Relaxed crystal structures

ScNb2N3 (R-3m), relaxed in r2SCAN:
{"group": "R-3m", "cell": {"a": 3.031, "c": 24.281}, "sites": [["Sc", "3a", 0, 0, 0], ["Nb", "6c", 0, 0, 0.2241], ["N", "6c", 0, 0, 0.3878], ["N", "3b", 0, 0, 0.5]]}
